Relaxed surfaces of TiSi2 (Cmcm)

Miller indices refer to the conventional cell with roughly a = 3.5 Å, b = 13.4 Å, c = 3.5 Å. A slab's termination, or an adsorbate's site, needn't be the most stable one. Unless it was free, the lattice is the bulk crystal's, which may come from another functional.

A (131) slab with H added as an adsorbate (1 H, 16 Si and 8 Ti atoms), relaxed in RPBE with the first 12 atoms held:
25
Lattice="5.0686 0 0 -1.2989 7.823 0 0 0 21.6693" pbc="T T F"
Si 3.12 2.916 5.945
Si 4.451 0.929 6.199
Si -0.652 5.741 6.216
Si 1.877 5.762 6.214
Ti 1.931 0.353 6.272
Ti 0.604 3.363 6.488
Si 0.619 1.544 8.289
Si 1.889 4.542 8.449
Ti 3.144 6.933 8.362
Si -0.639 4.554 8.471
Ti 3.18 2.149 8.555
Si 0.614 7.346 8.64
Si 3.143 0.461 10.54
Ti 0.605 5.673 10.616
Si 1.886 3.277 10.734
Si 4.411 3.293 10.657
Ti 0.604 0.906 10.827
Si 3.158 6.274 10.871
Ti 3.202 4.47 12.687
Si 1.896 2.093 12.929
Si -0.635 6.879 12.92
Si 4.449 2.123 12.996
Ti 1.902 7.545 12.954
Si 0.703 4.942 13.249
H 4.303 0.923 14.107

A (131) slab with H added as an adsorbate (1 H, 16 Si and 8 Ti atoms), relaxed in RPBE with the first 12 atoms held:
25
Lattice="5.0686 0 0 -1.2989 7.823 0 0 0 21.6693" pbc="T T F"
Si 3.12 2.916 5.945
Si 4.451 0.929 6.199
Si -0.652 5.741 6.216
Si 1.877 5.762 6.214
Ti 1.931 0.353 6.272
Ti 0.604 3.363 6.488
Si 0.619 1.544 8.289
Si 1.889 4.542 8.449
Ti 3.144 6.933 8.362
Si -0.639 4.554 8.471
Ti 3.18 2.149 8.555
Si 0.614 7.346 8.64
Si 3.155 0.471 10.528
Ti 0.6 5.674 10.615
Si 1.888 3.271 10.714
Si 4.414 3.269 10.719
Ti 0.628 0.899 10.789
Si 3.157 6.285 10.892
Ti 3.087 4.475 12.709
Ti 1.861 7.495 12.906
Si 1.852 2.055 12.987
Si 4.405 2.051 13.003
Si -0.664 6.965 12.964
Si 0.564 4.812 13.129
H 1.864 5.674 13.864

A (131) slab with H added as an adsorbate (1 H, 16 Si and 8 Ti atoms), relaxed in RPBE with the first 12 atoms held:
25
Lattice="5.0686 0 0 -1.2989 7.823 0 0 0 21.6693" pbc="T T F"
Si 3.12 2.916 5.945
Si 4.451 0.929 6.199
Si -0.652 5.741 6.216
Si 1.877 5.762 6.214
Ti 1.931 0.353 6.272
Ti 0.604 3.363 6.488
Si 0.619 1.544 8.289
Si 1.889 4.542 8.449
Ti 3.144 6.933 8.362
Si -0.639 4.554 8.471
Ti 3.18 2.149 8.555
Si 0.614 7.346 8.64
Si 3.159 0.487 10.514
Ti 0.572 5.657 10.64
Si 1.894 3.288 10.726
Si 4.421 3.264 10.72
Ti 0.638 0.89 10.783
Si 3.137 6.291 10.894
Ti 3.206 4.475 12.709
Si 4.392 2.029 12.948
Si -0.715 7.053 12.929
Ti 1.826 7.556 12.892
Si 1.842 2.131 12.97
Si 0.766 5.152 13.289
H -0.375 4.428 14.099

A (010) slab (8 Si and 4 Ti atoms), relaxed in RPBE:
12
Lattice="3.569 0 0 0 3.599 0 0 0 26.7636" pbc="T T F"
Si 0 0.9 7.481
Ti 1.785 2.699 7.975
Si 1.785 0.9 9.96
Si 0 2.699 9.963
Ti 0 0.9 11.979
Si 1.785 2.699 12.573
Si 1.785 0.9 14.19
Ti 0 2.699 14.784
Si 0 0.9 16.8
Si 1.785 2.699 16.803
Ti 1.785 0.9 18.788
Si 0 2.699 19.283

A (010) slab with H added as an adsorbate (1 H, 16 Si and 8 Ti atoms), relaxed in RPBE with the first 16 atoms held:
25
Lattice="3.569 3.599 0 -3.569 3.599 0 0 0 26.7636" pbc="T T F"
Si 0 0.9 6.231
Si 0 4.499 6.231
Ti -1.785 2.699 6.725
Ti 1.785 2.699 6.725
Si 0 2.699 8.713
Si -1.785 4.499 8.71
Si 1.785 4.499 8.71
Si 0 6.298 8.713
Ti 0 0.9 10.729
Ti 0 4.499 10.729
Si -1.785 2.699 11.323
Si 1.785 2.699 11.323
Si -1.785 4.499 12.94
Si 1.785 4.499 12.94
Ti 0 2.699 13.534
Ti 0 6.298 13.534
Si 0 0.901 15.581
Si -1.783 2.699 15.58
Si 1.783 2.699 15.58
Si 0 4.497 15.581
Ti -1.785 4.499 17.563
Ti 1.785 4.499 17.563
Si 0 6.298 17.936
Si 0 2.699 18.549
H 0 2.699 20.075

A (010) slab with H added as an adsorbate (1 H, 16 Si and 8 Ti atoms), relaxed in RPBE with the first 16 atoms held:
25
Lattice="3.569 3.599 0 -3.569 3.599 0 0 0 26.7636" pbc="T T F"
Si 0 0.9 6.231
Si 0 4.499 6.231
Ti -1.785 2.699 6.725
Ti 1.785 2.699 6.725
Si 0 2.699 8.713
Si -1.785 4.499 8.71
Si 1.785 4.499 8.71
Si 0 6.298 8.713
Ti 0 0.9 10.729
Ti 0 4.499 10.729
Si -1.785 2.699 11.323
Si 1.785 2.699 11.323
Si -1.785 4.499 12.94
Si 1.785 4.499 12.94
Ti 0 2.699 13.534
Ti 0 6.298 13.534
Si 0.006 0.895 15.58
Si -1.778 2.698 15.57
Si 1.787 2.694 15.581
Si 0 4.494 15.567
Ti 1.813 4.472 17.51
Ti -1.73 4.441 17.625
Si 0.028 6.266 17.927
Si -0.014 2.715 18.28
H -0.929 3.619 19.306

A (010) slab (16 Si and 8 Ti atoms), relaxed in RPBE with the first 16 atoms held:
24
Lattice="3.569 3.599 0 -3.569 3.599 0 0 0 26.7636" pbc="T T F"
Si 0 0.9 6.231
Si 0 4.499 6.231
Ti -1.785 2.699 6.725
Ti 1.785 2.699 6.725
Si 0 2.699 8.713
Si -1.785 4.499 8.71
Si 1.785 4.499 8.71
Si 0 6.298 8.713
Ti 0 0.9 10.729
Ti 0 4.499 10.729
Si -1.785 2.699 11.323
Si 1.785 2.699 11.323
Si -1.785 4.499 12.94
Si 1.785 4.499 12.94
Ti 0 2.699 13.534
Ti 0 6.298 13.534
Si 0 0.9 15.55
Si -1.785 2.699 15.552
Si 1.785 2.699 15.552
Si 0 4.499 15.55
Ti -1.785 4.499 17.541
Ti 1.785 4.499 17.541
Si 0 2.699 18.009
Si 0 6.298 18.019
